Relaxed surfaces of Th3FeNiN5 (C2/m)

Miller indices refer to the conventional cell with roughly a = 20.7 Å, b = 3.5 Å, c = 7.6 Å, beta = 100.6°. A slab's termination, or an adsorbate's site, needn't be the most stable one. Unless it was free, the lattice is the bulk crystal's, which may come from another functional.

A (100) slab (2 Fe, 10 N, 2 Ni and 6 Th atoms, net moment 5.1 μB), relaxed in RPBE:
20
Lattice="3.5084 0 0 0 7.6706 0 0 0 23.8976" pbc="T T F"
N 0 1.914 7.908
N 0 5.749 7.887
Th 1.754 3.836 8.191
Th 1.754 7.659 8.19
N 0 0.007 9.932
N 0 3.82 9.934
Fe 0 1.913 9.985
Ni 0 5.749 9.964
N 0 1.913 11.941
Th 1.754 3.831 11.949
Th 1.754 7.667 11.949
N 0 5.75 11.956
Ni 0 1.914 13.933
Fe 0 5.749 13.913
N 0 3.843 13.964
N 0 7.656 13.965
Th 1.754 0.004 15.707
Th 1.754 3.826 15.706
N 0 1.914 16.01
N 0 5.748 15.99

A (100) slab with H added as an adsorbate (4 Fe, 1 H, 20 N, 4 Ni and 12 Th atoms, net moment 10.2 μB), relaxed in RPBE with the first 24 atoms held:
41
Lattice="7.0168 0 0 0 7.6706 0 0 0 23.8976" pbc="T T F"
N 0 5.749 6.637
N 3.508 5.749 6.637
N 0 1.914 6.658
N 3.508 1.914 6.658
Th 1.754 3.836 6.941
Th 5.263 3.836 6.941
Th 1.754 7.659 6.94
Th 5.263 7.659 6.94
N 0 0.007 8.682
N 3.508 0.007 8.682
Fe 0 1.913 8.735
Fe 3.508 1.913 8.735
N 0 3.82 8.684
N 3.508 3.82 8.684
Ni 0 5.749 8.714
Ni 3.508 5.749 8.714
N 0 1.913 10.691
N 3.508 1.913 10.691
Th 1.754 3.831 10.699
Th 5.263 3.831 10.699
N 0 5.75 10.706
N 3.508 5.75 10.706
Th 1.754 7.667 10.699
Th 5.263 7.667 10.699
Ni 0 1.914 12.579
Ni 3.508 1.915 12.705
N 3.511 3.848 12.736
Fe 0.001 5.749 12.712
Fe 3.509 5.75 12.673
N 3.51 7.651 12.737
N 0.002 0.012 12.837
N 0.002 3.816 12.837
Th 1.766 3.851 14.507
Th 5.255 3.853 14.508
Th 1.767 7.65 14.506
Th 5.254 7.649 14.508
N 3.504 1.915 14.772
N 3.508 5.75 14.807
N 7.012 5.75 14.805
N 7.015 1.918 15.333
H 0.003 1.918 16.38

A (100) slab (4 Fe, 20 N, 4 Ni and 12 Th atoms, net moment 10.6 μB), relaxed in RPBE with the first 24 atoms held:
40
Lattice="7.0168 0 0 0 7.6706 0 0 0 23.8976" pbc="T T F"
N 0 5.749 6.637
N 3.508 5.749 6.637
N 0 1.914 6.658
N 3.508 1.914 6.658
Th 1.754 3.836 6.941
Th 5.263 3.836 6.941
Th 1.754 7.659 6.94
Th 5.263 7.659 6.94
N 0 0.007 8.682
N 3.508 0.007 8.682
Fe 0 1.913 8.735
Fe 3.508 1.913 8.735
N 0 3.82 8.684
N 3.508 3.82 8.684
Ni 0 5.749 8.714
Ni 3.508 5.749 8.714
N 0 1.913 10.691
N 3.508 1.913 10.691
Th 1.754 3.831 10.699
Th 5.263 3.831 10.699
N 0 5.75 10.706
N 3.508 5.75 10.706
Th 1.754 7.667 10.699
Th 5.263 7.667 10.699
Ni 3.508 1.914 12.684
Ni 7.016 1.913 12.683
N 0 3.842 12.718
N 3.509 3.843 12.715
Fe 0.001 5.748 12.668
Fe 3.508 5.749 12.665
N 0 7.655 12.719
N 3.509 7.656 12.716
Th 1.755 0.003 14.46
Th 5.263 0.002 14.46
Th 1.755 3.823 14.46
Th 5.263 3.825 14.459
N 3.508 5.75 14.744
N 7.014 5.748 14.746
N 0 1.915 14.761
N 3.505 1.913 14.762
